Relaxed crystal structures

AgBiS2 (C2/m), relaxed in r2SCAN:
{"group": "C2/m", "cell": {"a": 7.138, "b": 4.021, "c": 13.109, "beta": 103.17}, "sites": [["Ag", "2a", 0, 0, 0], ["Ag", "2d", 0, 0.5, 0.5], ["Bi", "4i", 0.2331, 0, 0.7524], ["S", "4i", 0.1814, 0, 0.3739], ["S", "4i", 0.4146, 0, 0.1205]]}

AgBiS2 (C2/c), relaxed in r2SCAN:
{"group": "C2/c", "cell": {"a": 7.01, "b": 4.161, "c": 13.996, "beta": 113.66}, "sites": [["Ag", "4a", 0, 0, 0], ["Bi", "4e", 0, 0.5415, 0.25], ["S", "8f", 0.7359, 0.1063, 0.1251]]}

AgBiS2 (R-3m), relaxed in LDA:
{"group": "R-3m", "cell": {"a": 3.953, "c": 18.276}, "sites": [["Bi", "3a", 0, 0, 0], ["Ag", "3b", 0, 0, 0.5], ["S", "6c", 0, 0, 0.2435]]}
